Relaxed crystal structures

ReMn7N2 (P4/mmm), relaxed in r2SCAN:
{"group": "P4/mmm", "cell": {"a": 3.949, "c": 7.763}, "sites": [["Re", "1a", 0, 0, 0], ["Mn", "1b", 0, 0, 0.5], ["Mn", "1c", 0.5, 0.5, 0], ["Mn", "1d", 0.5, 0.5, 0.5], ["Mn", "4i", 0, 0.5, 0.2308], ["N", "2h", 0.5, 0.5, 0.2495]]}

Mn2CoNi (P4/mmm), relaxed in PBE:
{"group": "P4/mmm", "cell": {"a": 4.076, "c": 2.915}, "sites": [["Co", "1a", 0, 0, 0], ["Ni", "1c", 0.5, 0.5, 0], ["Mn", "2e", 0, 0.5, 0.5]]}

Mn2NiRh (P4/mmm), relaxed in r2SCAN:
{"group": "P4/mmm", "cell": {"a": 4.212, "c": 2.989}, "sites": [["Rh", "1a", 0, 0, 0], ["Ni", "1c", 0.5, 0.5, 0], ["Mn", "2e", 0, 0.5, 0.5]]}

Mn4Co2NiPd (P4/mmm), relaxed in r2SCAN:
{"group": "P4/mmm", "cell": {"a": 4.157, "c": 5.876}, "sites": [["Co", "1a", 0, 0, 0], ["Co", "1b", 0, 0, 0.5], ["Ni", "1c", 0.5, 0.5, 0], ["Pd", "1d", 0.5, 0.5, 0.5], ["Mn", "4i", 0, 0.5, 0.2413]]}

Mn2CoGa (P4/mmm), relaxed in PBE:
{"group": "P4/mmm", "cell": {"a": 4.009, "c": 3.201}, "sites": [["Co", "1a", 0, 0, 0], ["Ga", "1c", 0.5, 0.5, 0], ["Mn", "2e", 0, 0.5, 0.5]]}

Mn2CoSn (Pmm2), relaxed in PBE:
{"group": "Pmm2", "cell": {"a": 3.641, "b": 3.96, "c": 3.949}, "sites": [["Mn", "1a", 0, 0, 0], ["Mn", "1c", 0.5, 0, 0.4702], ["Co", "1b", 0, 0.5, 0.4732], ["Sn", "1d", 0.5, 0.5, 0.9641]]}

MgMn2Co (P4/mmm), relaxed in PBE:
{"group": "P4/mmm", "cell": {"a": 4.203, "c": 3.058}, "sites": [["Co", "1a", 0, 0, 0], ["Mg", "1c", 0.5, 0.5, 0], ["Mn", "2e", 0, 0.5, 0.5]]}
